Relaxed surfaces of ZrTa3N4 (Pm-3m)

Miller indices refer to the conventional cell with roughly a = 4.4 Å. A slab's termination, or an adsorbate's site, needn't be the most stable one. Unless it was free, the lattice is the bulk crystal's, which may come from another functional.

A (100) slab (12 N, 9 Ta and 3 Zr atoms), relaxed in PBEsol with the first 8 atoms held:
24
Lattice="4.4146 0 0 0 4.4146 0 0 0 26.0364" pbc="T T F"
Zr 0 0 11.915
N 2.207 0 11.915
N 0 2.207 11.915
Ta 2.207 2.207 11.915
N 0 0 14.122
Ta 2.207 0 14.122
Ta 0 2.207 14.122
N 2.207 2.207 14.122
N 2.207 0 7.368
N 0 2.207 7.368
Zr 0 0 7.555
Ta 2.207 2.207 7.679
N 0 0 9.687
Ta 2.207 0 9.669
Ta 0 2.207 9.669
N 2.207 2.207 9.742
Zr 0 0 16.346
N 2.207 0 16.308
N 0 2.207 16.308
Ta 2.207 2.207 16.394
Ta 2.207 0 18.384
Ta 0 2.207 18.384
N 0 0 18.713
N 2.207 2.207 18.706

A (310) slab (32 N, 24 Ta and 8 Zr atoms), relaxed in PBEsol with the first 24 atoms held:
64
Lattice="4.4146 0 0 0 13.9601 0 0 0 25.4701" pbc="T T F"
N 0 2.094 10.99
Ta 2.207 2.094 10.99
N 0 9.074 10.99
Ta 2.207 9.074 10.99
Ta 0 0 11.688
N 2.207 0 11.688
Zr 0 6.98 11.688
N 2.207 6.98 11.688
N 0 4.886 12.386
Ta 2.207 4.886 12.386
N 0 11.866 12.386
Ta 2.207 11.866 12.386
Zr 0 2.792 13.084
N 2.207 2.792 13.084
Ta 0 9.772 13.084
N 2.207 9.772 13.084
N 0 0.698 13.782
Ta 2.207 0.698 13.782
N 0 7.678 13.782
Ta 2.207 7.678 13.782
Ta 0 5.584 14.48
N 2.207 5.584 14.48
Zr 0 12.564 14.48
N 2.207 12.564 14.48
N 2.207 5.498 7.533
Zr 0 5.56 7.598
N 2.207 12.437 7.604
Ta 0 12.373 7.798
N 0 10.332 7.942
N 0 3.529 8.049
Ta 2.207 3.563 8.435
Ta 2.207 10.467 8.423
N 2.207 1.47 8.749
N 2.207 8.362 8.786
Zr 0 1.543 8.927
Ta 0 8.545 8.977
N 0 6.383 9.539
Ta 2.207 6.414 9.525
Ta 2.207 13.493 9.467
N 0 13.343 9.609
Ta 0 4.275 10.261
Zr 0 11.173 10.284
N 2.207 11.255 10.341
N 2.207 4.238 10.357
N 0 10.433 15.147
N 0 3.451 15.205
Ta 2.207 3.478 15.231
Ta 2.207 10.459 15.235
N 2.207 1.314 15.835
Zr 0 8.264 15.924
N 2.207 8.268 15.914
Ta 0 1.229 15.971
Ta 2.207 6.087 16.491
Ta 2.207 13.114 16.509
N 0 6.247 16.642
N 0 13.254 16.717
Ta 0 11.163 17.076
Zr 0 4.171 17.235
N 2.207 4.274 17.527
N 2.207 11.339 17.552
Ta 2.207 2.187 17.66
Ta 2.207 9.284 17.685
N 0 2.092 17.898
N 0 9.264 17.939

A (110) slab (16 N, 12 Ta and 4 Zr atoms), relaxed in PBEsol with the first 12 atoms held:
32
Lattice="4.4146 0 0 0 6.2432 0 0 0 27.4863" pbc="T T F"
Zr 0 0 12.182
N 2.207 0 12.182
Ta 0 3.122 12.182
N 2.207 3.122 12.182
N 0 1.561 13.743
Ta 2.207 1.561 13.743
N 0 4.682 13.743
Ta 2.207 4.682 13.743
Ta 0 0 15.304
N 2.207 0 15.304
Zr 0 3.122 15.304
N 2.207 3.122 15.304
N 0 4.8 7.559
Ta 2.207 4.738 7.841
N 2.207 3.038 8.935
N 2.207 0.141 8.99
Zr 0 3.117 9.051
Ta 0 6.174 9.154
Ta 2.207 1.591 10.474
N 0 1.58 10.649
N 0 4.637 10.647
Ta 2.207 4.699 10.551
N 0 1.516 16.84
N 0 4.702 16.837
Ta 2.207 1.577 16.935
Ta 2.207 4.713 17.012
Ta 0 3.052 18.332
Zr 0 6.238 18.436
N 2.207 3.262 18.496
N 2.207 6.16 18.551
Ta 2.207 1.617 19.646
N 0 1.678 19.928

A (210) slab (24 N, 18 Ta and 6 Zr atoms), relaxed in PBEsol with the first 16 atoms held:
48
Lattice="4.4146 0 0 0 9.8713 0 0 0 25.8584" pbc="T T F"
N 0 2.961 11.449
Ta 2.207 2.961 11.449
Zr 0 7.897 11.449
N 2.207 7.897 11.449
Ta 0 0.987 12.436
N 2.207 0.987 12.436
N 0 5.923 12.436
Ta 2.207 5.923 12.436
Zr 0 3.949 13.423
N 2.207 3.949 13.423
N 0 8.884 13.423
Ta 2.207 8.884 13.423
N 0 1.974 14.41
Ta 2.207 1.974 14.41
Ta 0 6.91 14.41
N 2.207 6.91 14.41
N 0 0.876 7.517
N 2.207 5.869 7.493
Zr 0 5.917 7.572
Ta 2.207 0.91 7.781
N 2.207 8.835 8.295
N 0 4.058 8.444
Ta 2.207 4.089 8.606
Ta 0 8.977 8.578
Ta 2.207 7.083 9.333
Zr 0 2.111 9.375
N 2.207 1.997 9.505
N 0 6.866 9.467
Ta 2.207 9.819 10.433
N 0 0.053 10.458
Ta 0 4.934 10.506
N 2.207 5.027 10.463
Zr 0 0.002 15.384
Ta 2.207 4.989 15.403
N 2.207 9.792 15.402
N 0 4.89 15.451
N 2.207 2.948 16.307
N 0 7.841 16.362
Ta 0 2.756 16.525
Ta 2.207 7.684 16.556
Ta 2.207 0.872 17.28
Zr 0 5.813 17.395
N 0 0.984 17.557
N 2.207 5.893 17.585
Ta 2.207 3.92 18.072
Ta 0 8.939 18.092
N 0 3.867 18.33
N 2.207 8.928 18.32
